Relaxed crystal structures

Ba2Ti6O13 (C2/m), relaxed in r2SCAN:
{"group": "C2/m", "cell": {"a": 15.037, "b": 3.946, "c": 9.084, "beta": 98.06}, "sites": [["Ba", "4i", 0.4489, 0, 0.2207], ["Ti", "4i", 0.1219, 0, 0.1013], ["Ti", "4i", 0.1688, 0, 0.4451], ["Ti", "4i", 0.2483, 0, 0.7787], ["O", "2a", 0, 0, 0], ["O", "4i", 0.0715, 0, 0.3025], ["O", "4i", 0.1306, 0, 0.6224], ["O", "4i", 0.173, 0, 0.921], ["O", "4i", 0.2396, 0, 0.2476], ["O", "4i", 0.3005, 0, 0.5698], ["O", "4i", 0.3754, 0, 0.8873]]}

AlRu2O6 (P321), relaxed in r2SCAN:
{"group": "P321", "cell": {"a": 8.418, "c": 4.316}, "sites": [["Al", "1a", 0, 0, 0], ["Al", "2d", "1/3", "2/3", 0.4921], ["Ru", "3e", 0.3466, 0, 0], ["Ru", "3f", 0.6806, 0, 0.5], ["O", "6g", 0.1031, 0.2174, 0.2305], ["O", "6g", 0.1169, 0.5702, 0.256], ["O", "6g", 0.2176, 0.4492, 0.7278]]}

AlRu2O6 (P42/mnm), relaxed in r2SCAN:
{"group": "P4_2/mnm", "cell": {"a": 4.525, "c": 8.765}, "sites": [["Al", "2a", 0, 0, 0], ["Ru", "4e", 0, 0, 0.3362], ["O", "4f", 0.29, 0.29, 0], ["O", "8j", 0.3063, 0.3063, 0.3378]]}

Ti2GeO6 (P42/mnm), no spin, relaxed in r2SCAN:
{"group": "P4_2/mnm", "cell": {"a": 4.534, "c": 8.807}, "sites": [["Ge", "2a", 0, 0, 0], ["Ti", "4e", 0, 0, 0.3345], ["O", "4f", 0.2997, 0.2997, 0], ["O", "8j", 0.3077, 0.3077, 0.3386]]}

Ti2GeO6 (P321), no spin, relaxed in r2SCAN:
{"group": "P321", "cell": {"a": 8.33, "c": 4.474}, "sites": [["Ge", "1a", 0, 0, 0], ["Ge", "2d", "1/3", "2/3", 0.5001], ["Ti", "3e", 0.3707, 0, 0], ["Ti", "3f", 0.7063, 0, 0.5], ["O", "6g", 0.101, 0.2176, 0.2264], ["O", "6g", 0.1163, 0.5676, 0.2621], ["O", "6g", 0.2206, 0.4471, 0.7257]]}

Sb2O5 (C2/c), no spin, relaxed in r2SCAN:
{"group": "C2/c", "cell": {"a": 12.697, "b": 4.807, "c": 5.446, "beta": 103.73}, "sites": [["Sb", "8f", 0.1381, 0.241, 0.2806], ["O", "4e", 0, 0.4191, 0.25], ["O", "8f", 0.1029, 0.0849, 0.951], ["O", "8f", 0.2026, 0.4208, 0.6235]]}
